Relaxed structures from a DFT study of these cases:
- a 2-atom W cluster on fluorinated α-Al2O3(0001), with 15.3 bridging F per nm²
- a single W adatom on fluorinated α-Al2O3(0001), with 15.3 bridging F per nm²
- a 3-atom W cluster on fluorinated α-Al2O3(0001), with 15.3 bridging F per nm²
- a 4-atom W cluster on fluorinated α-Al2O3(0001), with 15.3 bridging F per nm²
- a 5-atom W cluster on fluorinated α-Al2O3(0001), with 15.3 bridging F per nm²
- a 6-atom W cluster on fluorinated α-Al2O3(0001), with 15.3 bridging F per nm²

They can include metastable forms and reference structures, such as a clean host or a free molecule. Learned potentials proposed many of the starting structures, and made any amorphous part.

A slab (Al42F42O42W4), relaxed in r2SCAN+rVV10 with the first 28 atoms held:
130
Lattice="12.5758 0 0 -6.2879 10.891 0 0 0 24.8" pbc="T T F"
F 10.911 0.64 2
F 1.388 1.123 2
F 3.873 1.349 2
F 6.419 2.195 2
F 9.472 2.679 2
F -0.618 2.905 2
F 1.928 3.751 2
F 4.981 4.235 2
F 7.466 4.461 2
F -2.564 5.307 2
F 0.489 5.791 2
F 2.975 6.017 2
F 5.521 6.863 2
F -4.002 7.347 2
F -1.516 7.573 2
F 1.03 8.419 2
F 4.082 8.903 2
F 6.568 9.129 2
F -3.462 9.975 2
F -0.409 10.458 2
F 2.077 10.684 2
Al 5.39 1.037 2.824
Al 0.899 2.593 2.824
Al 8.984 4.149 2.824
Al 4.492 5.705 2.824
Al 0.001 7.261 2.824
Al -4.49 8.817 2.824
Al 3.594 10.373 2.824
Al 2.695 0.519 3.153
Al 10.78 2.074 3.152
Al 6.288 3.629 3.151
Al 1.797 5.186 3.151
Al -2.693 6.742 3.151
Al 5.39 8.299 3.152
Al 0.899 9.854 3.151
O 4.279 0.076 4.065
O 6.777 0.557 4.065
O 9.604 0.924 4.065
O -0.212 1.632 4.066
O 2.286 2.112 4.065
O 5.113 2.48 4.066
O 7.872 3.189 4.066
O 10.371 3.669 4.065
O 0.622 4.036 4.065
O 3.381 4.744 4.065
O 5.879 5.223 4.065
O 8.706 5.592 4.066
O -1.11 6.299 4.065
O 1.389 6.78 4.066
O 4.215 7.147 4.065
O 6.977 7.854 4.069
O -3.104 8.333 4.069
O -0.276 8.704 4.064
O 2.484 9.412 4.065
O 4.982 9.891 4.065
O -4.768 10.258 4.066
Al 0.001 0 4.883
Al 8.085 1.555 4.88
Al 3.593 3.112 4.883
Al -0.896 4.667 4.881
Al 7.184 6.22 4.876
Al 2.697 7.781 4.883
Al -1.794 9.337 4.882
Al 5.389 1.038 5.427
Al 0.9 2.593 5.427
Al 8.983 4.148 5.422
Al 4.488 5.705 5.424
Al 0.007 7.261 5.422
Al -4.491 8.817 5.429
Al 3.592 10.373 5.425
O 8.36 0.114 6.241
O 11.188 0.481 6.239
O 1.112 0.961 6.241
O 3.87 1.669 6.242
O 6.697 2.039 6.242
O 9.196 2.515 6.236
O -0.622 3.227 6.24
O 2.206 3.594 6.241
O 4.703 4.073 6.238
O 7.465 4.785 6.244
O -2.29 5.152 6.24
O 0.213 5.63 6.242
O 2.971 6.338 6.241
O 5.797 6.71 6.237
O -1.514 7.897 6.234
O 1.308 8.264 6.241
O 3.806 8.742 6.241
O 6.565 9.448 6.243
O -3.184 9.816 6.244
O -0.685 10.298 6.243
O 8.301 7.178 6.258
Al -2.677 6.752 7.135
Al 2.694 0.52 7.166
Al 10.779 2.07 7.158
Al 6.281 3.63 7.157
Al 1.799 5.186 7.165
Al 5.386 8.306 7.166
Al 0.897 9.855 7.165
Al 0.001 0.004 7.483
Al 8.085 1.556 7.477
Al 3.594 3.111 7.483
Al -0.89 4.666 7.481
Al 7.164 6.23 7.47
Al 2.694 7.78 7.48
Al -1.798 9.338 7.484
F 7.055 0.405 8.312
F 9.599 1.238 8.305
F -0.487 1.478 8.304
F 2.562 1.957 8.31
F 5.114 2.793 8.303
F 7.613 3.044 8.299
F -1.953 3.519 8.288
F 0.622 4.35 8.308
F 3.112 4.584 8.307
F 6.144 5.069 8.298
F 8.69 5.876 8.344
F -1.392 6.142 8.296
F 1.663 6.625 8.309
F 4.211 7.467 8.308
F 6.702 7.697 8.307
F -2.833 8.167 8.296
F -0.282 9.02 8.309
F 2.209 9.251 8.31
F 5.254 9.741 8.309
F -4.772 10.576 8.31
F -2.284 10.804 8.313
W 8.948 4.829 10.563
W 8.812 2.829 12.144
W -2.166 4.479 12.389
W 7.927 4.958 12.623

A slab (Al42F42O42W4), relaxed in r2SCAN+rVV10 with the first 28 atoms held:
130
Lattice="12.5758 0 0 -6.2879 10.891 0 0 0 24.8" pbc="T T F"
F 10.911 0.64 2
F 1.388 1.123 2
F 3.873 1.349 2
F 6.419 2.195 2
F 9.472 2.679 2
F -0.618 2.905 2
F 1.928 3.751 2
F 4.981 4.235 2
F 7.466 4.461 2
F -2.564 5.307 2
F 0.489 5.791 2
F 2.975 6.017 2
F 5.521 6.863 2
F -4.002 7.347 2
F -1.516 7.573 2
F 1.03 8.419 2
F 4.082 8.903 2
F 6.568 9.129 2
F -3.462 9.975 2
F -0.409 10.458 2
F 2.077 10.684 2
Al 5.39 1.037 2.824
Al 0.899 2.593 2.824
Al 8.984 4.149 2.824
Al 4.492 5.705 2.824
Al 0.001 7.261 2.824
Al -4.49 8.817 2.824
Al 3.594 10.373 2.824
Al 2.696 0.519 3.151
Al 10.78 2.075 3.151
Al 6.289 3.63 3.151
Al 1.797 5.186 3.15
Al -2.694 6.742 3.151
Al 5.391 8.298 3.15
Al 0.899 9.854 3.152
O 4.28 0.076 4.065
O 6.778 0.556 4.064
O 9.605 0.923 4.066
O -0.212 1.632 4.065
O 2.286 2.112 4.065
O 5.113 2.48 4.065
O 7.874 3.188 4.064
O 10.371 3.668 4.065
O 0.621 4.035 4.065
O 3.38 4.745 4.066
O 5.879 5.224 4.065
O 8.708 5.592 4.064
O -1.11 6.3 4.065
O 1.389 6.778 4.066
O 4.215 7.148 4.066
O 6.975 7.855 4.065
O -3.102 8.335 4.066
O -0.276 8.703 4.065
O 2.484 9.411 4.067
O 4.981 9.89 4.067
O -4.767 10.259 4.064
Al 0.002 0.002 4.879
Al 8.085 1.556 4.882
Al 3.594 3.111 4.881
Al -0.899 4.668 4.881
Al 7.189 6.222 4.88
Al 2.694 7.778 4.878
Al -1.795 9.336 4.883
Al 5.391 1.038 5.425
Al 0.898 2.593 5.425
Al 8.984 4.148 5.425
Al 4.493 5.702 5.423
Al -0.002 7.261 5.425
Al -4.485 8.816 5.422
Al 3.592 10.374 5.425
O 8.361 0.113 6.24
O 11.19 0.479 6.242
O 1.112 0.961 6.24
O 3.868 1.668 6.238
O 6.699 2.038 6.237
O 9.198 2.516 6.239
O -0.622 3.224 6.241
O 2.206 3.594 6.24
O 4.702 4.071 6.239
O 7.463 4.782 6.236
O -2.285 5.15 6.24
O 0.213 5.627 6.239
O 2.977 6.338 6.247
O 5.797 6.709 6.238
O 8.294 7.186 6.245
O -1.521 7.893 6.24
O 1.308 8.262 6.238
O 3.807 8.736 6.246
O 6.569 9.451 6.235
O -3.183 9.818 6.239
O -0.685 10.296 6.239
Al 5.401 8.306 7.126
Al 2.696 0.517 7.162
Al 10.778 2.075 7.164
Al 6.289 3.627 7.162
Al 1.792 5.184 7.152
Al -2.694 6.743 7.166
Al 0.896 9.858 7.165
Al 0.002 0.004 7.476
Al 8.085 1.557 7.478
Al 3.599 3.106 7.477
Al -0.901 4.668 7.477
Al 7.189 6.218 7.479
Al 2.679 7.782 7.474
Al -1.795 9.335 7.479
F 7.053 0.403 8.306
F 9.601 1.24 8.306
F -0.486 1.469 8.31
F 2.559 1.957 8.306
F 5.114 2.784 8.296
F 7.604 3.031 8.302
F -1.928 3.512 8.309
F 0.617 4.353 8.31
F 3.099 4.577 8.311
F 6.143 5.068 8.285
F 8.704 5.908 8.307
F -1.382 6.138 8.306
F 1.658 6.619 8.299
F 4.215 7.47 8.325
F 6.683 7.692 8.311
F -2.828 8.181 8.307
F -0.278 9.02 8.304
F 2.214 9.253 8.303
F 5.262 9.725 8.302
F -4.773 10.574 8.306
F -2.282 10.806 8.306
W 4.649 7.038 10.858
W 3.079 5.12 11.43
W 5.257 5.267 12.255
W 3.428 6.936 12.83

A slab (Al42F42O42W4), relaxed in r2SCAN+rVV10 with the first 28 atoms held:
130
Lattice="12.5758 0 0 -6.2879 10.891 0 0 0 24.8" pbc="T T F"
F 10.911 0.64 2
F 1.388 1.123 2
F 3.873 1.349 2
F 6.419 2.195 2
F 9.472 2.679 2
F -0.618 2.905 2
F 1.928 3.751 2
F 4.981 4.235 2
F 7.466 4.461 2
F -2.564 5.307 2
F 0.489 5.791 2
F 2.975 6.017 2
F 5.521 6.863 2
F -4.002 7.347 2
F -1.516 7.573 2
F 1.03 8.419 2
F 4.082 8.903 2
F 6.568 9.129 2
F -3.462 9.975 2
F -0.409 10.458 2
F 2.077 10.684 2
Al 5.39 1.037 2.824
Al 0.899 2.593 2.824
Al 8.984 4.149 2.824
Al 4.492 5.705 2.824
Al 0.001 7.261 2.824
Al -4.49 8.817 2.824
Al 3.594 10.373 2.824
Al 2.695 0.519 3.152
Al 10.781 2.075 3.152
Al 6.289 3.631 3.151
Al 1.797 5.186 3.152
Al -2.694 6.742 3.152
Al 5.391 8.298 3.151
Al 0.899 9.854 3.151
O 4.28 0.077 4.065
O 6.778 0.557 4.065
O 9.605 0.924 4.065
O -0.211 1.631 4.065
O 2.286 2.112 4.065
O 5.113 2.48 4.066
O 7.872 3.188 4.065
O 10.371 3.667 4.066
O 0.622 4.035 4.065
O 3.382 4.744 4.064
O 5.88 5.223 4.065
O 8.706 5.591 4.065
O -1.11 6.3 4.065
O 1.388 6.781 4.066
O 4.216 7.148 4.065
O 6.976 7.856 4.064
O -3.103 8.336 4.065
O -0.275 8.704 4.067
O 2.483 9.411 4.066
O 4.981 9.891 4.066
O -4.767 10.259 4.065
Al 0.002 -0.001 4.881
Al 8.086 1.556 4.877
Al 3.592 3.113 4.88
Al -0.897 4.668 4.882
Al 7.187 6.224 4.882
Al 2.698 7.779 4.882
Al -1.797 9.335 4.88
Al 5.387 1.041 5.422
Al 0.898 2.593 5.426
Al 8.984 4.15 5.426
Al 4.494 5.705 5.425
Al 0.002 7.26 5.427
Al -4.49 8.816 5.425
Al 3.595 10.371 5.424
O 8.36 0.112 6.24
O 11.187 0.483 6.241
O 1.112 0.96 6.242
O 3.869 1.669 6.241
O 6.697 2.037 6.243
O 9.197 2.515 6.241
O -0.622 3.223 6.241
O 2.206 3.594 6.24
O 4.705 4.072 6.242
O 7.464 4.778 6.242
O -2.285 5.149 6.241
O 0.213 5.627 6.239
O 2.971 6.333 6.235
O 5.804 6.705 6.237
O 8.302 7.183 6.241
O -1.519 7.894 6.241
O 1.311 8.264 6.247
O 3.805 8.741 6.243
O 6.565 9.448 6.239
O -3.183 9.818 6.241
O -0.687 10.301 6.237
Al 0.89 9.857 7.14
Al 2.695 0.518 7.163
Al 10.782 2.074 7.163
Al 6.288 3.632 7.165
Al 1.795 5.184 7.161
Al -2.693 6.741 7.164
Al 5.394 8.296 7.162
Al 8.086 1.561 7.469
Al 3.593 3.111 7.475
Al -0.897 4.667 7.479
Al 7.188 6.224 7.477
Al 2.703 7.766 7.481
Al -1.797 9.335 7.477
Al -6.288 10.889 7.477
F 7.073 0.395 8.319
F 9.595 1.238 8.312
F -0.488 1.467 8.31
F 2.565 1.956 8.31
F 5.108 2.798 8.31
F 7.598 3.022 8.311
F -1.929 3.51 8.309
F 0.618 4.348 8.306
F 3.107 4.579 8.312
F 6.158 5.068 8.309
F 8.703 5.909 8.31
F -1.384 6.136 8.309
F 1.659 6.619 8.295
F 4.224 7.443 8.285
F 6.708 7.695 8.306
F -2.823 8.18 8.311
F -0.273 9.027 8.294
F 2.219 9.26 8.318
F 5.258 9.733 8.304
F -4.772 10.576 8.31
F -2.28 10.804 8.309
W 2.2 9.383 10.99
W 2.703 6.545 11.905
W 3.935 8.427 12.061
W 0.948 7.934 12.175

A slab (Al42F42O42W4), relaxed in r2SCAN+rVV10 with the first 28 atoms held:
130
Lattice="12.5758 0 0 -6.2879 10.891 0 0 0 24.8" pbc="T T F"
F 10.911 0.64 2
F 1.388 1.123 2
F 3.873 1.349 2
F 6.419 2.195 2
F 9.472 2.679 2
F -0.618 2.905 2
F 1.928 3.751 2
F 4.981 4.235 2
F 7.466 4.461 2
F -2.564 5.307 2
F 0.489 5.791 2
F 2.975 6.017 2
F 5.521 6.863 2
F -4.002 7.347 2
F -1.516 7.573 2
F 1.03 8.419 2
F 4.082 8.903 2
F 6.568 9.129 2
F -3.462 9.975 2
F -0.409 10.458 2
F 2.077 10.684 2
Al 5.39 1.037 2.824
Al 0.899 2.593 2.824
Al 8.984 4.149 2.824
Al 4.492 5.705 2.824
Al 0.001 7.261 2.824
Al -4.49 8.817 2.824
Al 3.594 10.373 2.824
Al 2.696 0.518 3.152
Al 10.78 2.074 3.152
Al 6.289 3.63 3.152
Al 1.797 5.186 3.152
Al -2.694 6.743 3.152
Al 5.39 8.298 3.152
Al 0.899 9.854 3.152
O 4.279 0.077 4.065
O 6.778 0.557 4.064
O 9.606 0.924 4.065
O -0.211 1.632 4.066
O 2.286 2.112 4.066
O 5.113 2.48 4.066
O 7.873 3.188 4.066
O 10.372 3.667 4.066
O 0.622 4.035 4.066
O 3.381 4.744 4.067
O 5.88 5.223 4.066
O 8.707 5.591 4.066
O -1.11 6.299 4.065
O 1.389 6.778 4.065
O 4.214 7.146 4.067
O 6.975 7.856 4.066
O -3.103 8.336 4.066
O -0.276 8.703 4.065
O 2.484 9.412 4.066
O 4.982 9.892 4.065
O -4.767 10.259 4.066
Al 0.001 -0.001 4.881
Al 8.086 1.556 4.88
Al 3.594 3.111 4.88
Al -0.898 4.668 4.88
Al 7.187 6.224 4.881
Al 2.695 7.78 4.883
Al -1.795 9.336 4.884
Al 5.39 1.039 5.425
Al 0.898 2.591 5.425
Al 8.983 4.149 5.426
Al 4.492 5.706 5.427
Al 0 7.261 5.425
Al -4.489 8.817 5.426
Al 3.595 10.373 5.425
O 8.36 0.118 6.237
O 11.189 0.482 6.243
O 1.113 0.961 6.243
O 3.87 1.67 6.242
O 6.697 2.041 6.241
O 9.197 2.518 6.243
O -0.62 3.224 6.245
O 2.205 3.593 6.242
O 4.704 4.074 6.244
O 7.463 4.78 6.242
O -2.285 5.149 6.241
O 0.215 5.628 6.242
O 2.972 6.336 6.248
O 5.8 6.705 6.242
O 8.299 7.184 6.241
O -1.521 7.891 6.239
O 1.312 8.258 6.236
O 3.812 8.739 6.238
O 6.566 9.448 6.242
O -3.183 9.817 6.244
O -0.685 10.298 6.235
Al 2.698 0.517 7.163
Al 10.78 2.073 7.165
Al 6.289 3.631 7.163
Al 1.797 5.184 7.153
Al -2.693 6.743 7.163
Al 5.392 8.298 7.162
Al 0.901 9.854 7.152
Al 0.002 0 7.477
Al 8.086 1.557 7.476
Al 3.594 3.112 7.476
Al -0.901 4.667 7.476
Al 7.188 6.223 7.476
Al 2.699 7.787 7.482
Al -1.791 9.334 7.484
F 7.042 0.407 8.304
F 9.599 1.241 8.31
F -0.485 1.467 8.313
F 2.566 1.958 8.312
F 5.107 2.8 8.315
F 7.597 3.023 8.314
F -1.926 3.512 8.313
F 0.616 4.362 8.317
F 3.103 4.58 8.312
F 6.158 5.068 8.311
F 8.702 5.909 8.311
F -1.384 6.136 8.307
F 1.661 6.626 8.318
F 4.213 7.467 8.311
F 6.703 7.691 8.311
F -2.827 8.18 8.31
F -0.264 9.006 8.279
F 2.227 9.274 8.28
F 5.262 9.735 8.312
F -4.771 10.578 8.312
F -2.274 10.81 8.307
W 0.962 7.073 11.272
W 0.123 10.515 11.562
W -0.784 8.434 11.872
W 1.878 9.077 11.894

A slab (Al42F42O42W4), relaxed in r2SCAN+rVV10 with the first 28 atoms held:
130
Lattice="12.5758 0 0 -6.2879 10.891 0 0 0 24.8" pbc="T T F"
F 10.911 0.64 2
F 1.388 1.123 2
F 3.873 1.349 2
F 6.419 2.195 2
F 9.472 2.679 2
F -0.618 2.905 2
F 1.928 3.751 2
F 4.981 4.235 2
F 7.466 4.461 2
F -2.564 5.307 2
F 0.489 5.791 2
F 2.975 6.017 2
F 5.521 6.863 2
F -4.002 7.347 2
F -1.516 7.573 2
F 1.03 8.419 2
F 4.082 8.903 2
F 6.568 9.129 2
F -3.462 9.975 2
F -0.409 10.458 2
F 2.077 10.684 2
Al 5.39 1.037 2.824
Al 0.899 2.593 2.824
Al 8.984 4.149 2.824
Al 4.492 5.705 2.824
Al 0.001 7.261 2.824
Al -4.49 8.817 2.824
Al 3.594 10.373 2.824
Al 2.695 0.519 3.153
Al 10.78 2.074 3.152
Al 6.288 3.629 3.151
Al 1.798 5.186 3.151
Al -2.693 6.743 3.151
Al 5.39 8.299 3.152
Al 0.899 9.854 3.152
O 4.279 0.076 4.065
O 6.778 0.556 4.065
O 9.604 0.924 4.065
O -0.212 1.632 4.066
O 2.286 2.112 4.066
O 5.113 2.479 4.065
O 7.872 3.189 4.066
O 10.371 3.669 4.065
O 0.622 4.036 4.065
O 3.381 4.744 4.064
O 5.88 5.223 4.064
O 8.706 5.593 4.066
O -1.11 6.299 4.064
O 1.389 6.78 4.065
O 4.215 7.148 4.065
O 6.977 7.854 4.069
O -3.104 8.334 4.069
O -0.276 8.704 4.064
O 2.484 9.412 4.065
O 4.982 9.891 4.065
O -4.768 10.258 4.066
Al 0.001 0 4.882
Al 8.084 1.555 4.882
Al 3.593 3.112 4.883
Al -0.896 4.668 4.88
Al 7.185 6.22 4.877
Al 2.697 7.781 4.883
Al -1.794 9.337 4.882
Al 5.389 1.038 5.427
Al 0.9 2.594 5.427
Al 8.983 4.148 5.422
Al 4.489 5.706 5.424
Al 0.007 7.262 5.422
Al -4.491 8.816 5.429
Al 3.592 10.373 5.425
O 8.361 0.113 6.241
O 11.188 0.482 6.239
O 1.111 0.962 6.242
O 3.869 1.668 6.241
O 6.697 2.039 6.241
O 9.196 2.515 6.237
O -0.623 3.227 6.241
O 2.207 3.595 6.241
O 4.704 4.074 6.237
O 7.465 4.785 6.243
O -2.29 5.153 6.24
O 0.214 5.63 6.24
O 2.972 6.338 6.24
O 5.797 6.71 6.237
O -1.515 7.896 6.233
O 1.308 8.263 6.241
O 3.807 8.742 6.241
O 6.565 9.448 6.243
O -3.185 9.816 6.243
O -0.686 10.297 6.242
O 8.301 7.178 6.258
Al -2.677 6.753 7.135
Al 2.694 0.52 7.167
Al 10.777 2.072 7.153
Al 6.282 3.629 7.157
Al 1.801 5.187 7.166
Al 5.387 8.305 7.165
Al 0.897 9.854 7.165
Al 0.001 0.005 7.48
Al 8.083 1.553 7.48
Al 3.594 3.111 7.481
Al -0.887 4.67 7.479
Al 7.166 6.229 7.47
Al 2.694 7.78 7.479
Al -1.798 9.338 7.482
F 7.053 0.402 8.309
F 9.602 1.242 8.306
F -0.491 1.478 8.305
F 2.563 1.957 8.309
F 5.114 2.794 8.302
F 7.613 3.042 8.293
F -1.952 3.525 8.291
F 0.622 4.35 8.306
F 3.113 4.583 8.307
F 6.146 5.07 8.298
F 8.693 5.877 8.345
F -1.39 6.145 8.293
F 1.665 6.625 8.308
F 4.212 7.468 8.308
F 6.703 7.696 8.307
F -2.833 8.167 8.295
F -0.283 9.018 8.307
F 2.209 9.25 8.31
F 5.257 9.742 8.31
F -4.775 10.58 8.31
F -2.285 10.803 8.313
W 8.998 4.752 10.54
W 9.556 2.731 11.999
W 7.815 4.171 12.492
W -2.337 4.935 12.477

A slab (Al42F42O42W4), relaxed in r2SCAN+rVV10 with the first 28 atoms held:
130
Lattice="12.5758 0 0 -6.2879 10.891 0 0 0 24.8" pbc="T T F"
F 10.911 0.64 2
F 1.388 1.123 2
F 3.873 1.349 2
F 6.419 2.195 2
F 9.472 2.679 2
F -0.618 2.905 2
F 1.928 3.751 2
F 4.981 4.235 2
F 7.466 4.461 2
F -2.564 5.307 2
F 0.489 5.791 2
F 2.975 6.017 2
F 5.521 6.863 2
F -4.002 7.347 2
F -1.516 7.573 2
F 1.03 8.419 2
F 4.082 8.903 2
F 6.568 9.129 2
F -3.462 9.975 2
F -0.409 10.458 2
F 2.077 10.684 2
Al 5.39 1.037 2.824
Al 0.899 2.593 2.824
Al 8.984 4.149 2.824
Al 4.492 5.705 2.824
Al 0.001 7.261 2.824
Al -4.49 8.817 2.824
Al 3.594 10.373 2.824
Al 2.695 0.519 3.153
Al 10.781 2.074 3.153
Al 6.288 3.629 3.152
Al 1.798 5.186 3.152
Al -2.693 6.742 3.152
Al 5.39 8.299 3.153
Al 0.899 9.854 3.152
O 4.28 0.076 4.066
O 6.778 0.556 4.065
O 9.604 0.924 4.065
O -0.212 1.632 4.066
O 2.286 2.112 4.066
O 5.113 2.479 4.066
O 7.872 3.189 4.066
O 10.371 3.669 4.065
O 0.622 4.036 4.065
O 3.381 4.744 4.065
O 5.88 5.223 4.065
O 8.706 5.592 4.066
O -1.11 6.299 4.066
O 1.389 6.78 4.066
O 4.215 7.147 4.065
O 6.977 7.854 4.069
O -3.104 8.333 4.069
O -0.276 8.704 4.064
O 2.484 9.412 4.065
O 4.982 9.891 4.065
O -4.768 10.258 4.066
Al 0.001 0 4.883
Al 8.085 1.555 4.881
Al 3.593 3.112 4.883
Al -0.896 4.667 4.881
Al 7.185 6.22 4.876
Al 2.697 7.781 4.883
Al -1.794 9.337 4.882
Al 5.389 1.038 5.427
Al 0.9 2.593 5.427
Al 8.983 4.147 5.422
Al 4.488 5.705 5.424
Al 0.007 7.261 5.422
Al -4.491 8.817 5.429
Al 3.593 10.373 5.425
O 8.36 0.114 6.241
O 11.188 0.481 6.239
O 1.112 0.961 6.241
O 3.869 1.669 6.242
O 6.697 2.04 6.242
O 9.196 2.515 6.237
O -0.623 3.227 6.24
O 2.206 3.595 6.241
O 4.704 4.073 6.238
O 7.465 4.784 6.244
O -2.29 5.153 6.24
O 0.213 5.63 6.242
O 2.971 6.338 6.241
O 5.797 6.71 6.237
O -1.514 7.897 6.234
O 1.308 8.264 6.241
O 3.806 8.742 6.241
O 6.565 9.448 6.243
O -3.184 9.816 6.243
O -0.685 10.298 6.243
O 8.301 7.177 6.258
Al -2.677 6.752 7.135
Al 2.694 0.52 7.167
Al 10.779 2.07 7.158
Al 6.282 3.63 7.157
Al 1.799 5.186 7.166
Al 5.386 8.305 7.166
Al 0.898 9.855 7.164
Al 0.001 0.004 7.482
Al 8.085 1.556 7.476
Al 3.594 3.111 7.482
Al -0.89 4.665 7.481
Al 7.163 6.23 7.469
Al 2.694 7.78 7.479
Al -1.798 9.338 7.482
F 7.055 0.405 8.312
F 9.599 1.239 8.305
F -0.488 1.477 8.303
F 2.563 1.957 8.31
F 5.114 2.793 8.303
F 7.612 3.042 8.299
F -1.951 3.519 8.29
F 0.621 4.351 8.308
F 3.112 4.583 8.307
F 6.145 5.069 8.298
F 8.691 5.878 8.345
F -1.392 6.141 8.296
F 1.664 6.625 8.308
F 4.21 7.467 8.308
F 6.702 7.696 8.307
F -2.832 8.167 8.295
F -0.282 9.02 8.309
F 2.209 9.251 8.309
F 5.256 9.741 8.309
F -4.773 10.577 8.31
F -2.284 10.803 8.313
W 8.941 4.849 10.577
W 8.811 2.854 12.172
W -2.186 4.531 12.413
W 7.897 4.971 12.63

A slab (Al42F42O42W4), relaxed in PBEsol with the first 28 atoms held:
130
Lattice="12.5758 0 0 -6.2879 10.891 0 0 0 24.8" pbc="T T F"
F 10.911 0.64 2
F 1.388 1.123 2
F 3.873 1.349 2
F 6.419 2.195 2
F 9.472 2.679 2
F -0.618 2.905 2
F 1.928 3.751 2
F 4.981 4.235 2
F 7.466 4.461 2
F -2.564 5.307 2
F 0.489 5.791 2
F 2.975 6.017 2
F 5.521 6.863 2
F -4.002 7.347 2
F -1.516 7.573 2
F 1.03 8.419 2
F 4.082 8.903 2
F 6.568 9.129 2
F -3.462 9.975 2
F -0.409 10.458 2
F 2.077 10.684 2
Al 5.39 1.037 2.824
Al 0.899 2.593 2.824
Al 8.984 4.149 2.824
Al 4.492 5.705 2.824
Al 0.001 7.261 2.824
Al -4.49 8.817 2.824
Al 3.594 10.373 2.824
Al 2.695 0.519 3.167
Al 10.781 2.075 3.168
Al 6.289 3.631 3.167
Al 1.797 5.186 3.168
Al -2.694 6.742 3.168
Al 5.391 8.298 3.168
Al 0.899 9.854 3.168
O 4.28 0.077 4.079
O 6.777 0.556 4.079
O 9.605 0.923 4.079
O -0.211 1.633 4.08
O 2.285 2.112 4.079
O 5.114 2.479 4.08
O 7.873 3.189 4.079
O 10.37 3.667 4.08
O 0.622 4.034 4.079
O 3.382 4.745 4.079
O 5.879 5.223 4.079
O 8.707 5.59 4.079
O -1.109 6.301 4.079
O 1.387 6.781 4.081
O 4.217 7.147 4.08
O 6.976 7.857 4.079
O -3.104 8.335 4.079
O -0.275 8.703 4.081
O 2.484 9.412 4.081
O 4.98 9.891 4.08
O -4.766 10.258 4.08
Al 0.001 -0.001 4.904
Al 8.085 1.557 4.901
Al 3.593 3.113 4.903
Al -0.898 4.668 4.904
Al 7.187 6.224 4.904
Al 2.698 7.778 4.908
Al -1.796 9.335 4.903
Al 5.389 1.04 5.437
Al 0.898 2.593 5.439
Al 8.984 4.15 5.439
Al 4.493 5.705 5.439
Al 0.002 7.26 5.441
Al -4.491 8.816 5.439
Al 3.595 10.371 5.439
O 8.359 0.112 6.265
O 11.189 0.483 6.265
O 1.112 0.959 6.265
O 3.868 1.669 6.264
O 6.698 2.038 6.265
O 9.197 2.514 6.264
O -0.623 3.224 6.264
O 2.207 3.595 6.263
O 4.707 4.071 6.264
O 7.463 4.779 6.265
O -2.284 5.151 6.264
O 0.214 5.626 6.263
O 2.971 6.335 6.263
O 5.803 6.706 6.262
O 8.301 7.182 6.264
O -1.52 7.893 6.265
O 1.311 8.264 6.271
O 3.805 8.74 6.269
O 6.564 9.448 6.264
O -3.183 9.818 6.265
O -0.686 10.298 6.262
Al 2.695 0.519 7.191
Al 10.781 2.075 7.19
Al 6.288 3.631 7.191
Al 1.796 5.184 7.191
Al -2.693 6.741 7.191
Al 5.392 8.297 7.193
Al 0.892 9.855 7.177
Al 8.086 1.559 7.502
Al 3.594 3.111 7.505
Al -0.897 4.668 7.509
Al 7.188 6.223 7.507
Al 2.7 7.77 7.516
Al -1.798 9.335 7.508
Al -6.288 10.89 7.508
F -1.931 3.511 8.35
F 0.619 4.346 8.348
F 6.156 5.067 8.35
F -1.383 6.139 8.35
F 1.66 6.618 8.345
F 4.222 7.452 8.341
F 6.708 7.696 8.348
F -0.276 9.026 8.345
F 5.257 9.735 8.35
F -2.28 10.807 8.35
F 7.064 0.397 8.357
F 9.6 1.239 8.352
F -0.485 1.471 8.351
F 2.563 1.956 8.351
F 5.11 2.795 8.35
F 7.6 3.025 8.351
F 3.109 4.58 8.351
F 8.704 5.907 8.35
F -2.828 8.179 8.351
F 2.213 9.252 8.366
F -4.771 10.576 8.351
W 2.108 9.213 11.337
W 2.602 6.436 12.447
W 3.831 8.329 12.496
W 0.84 7.837 12.603
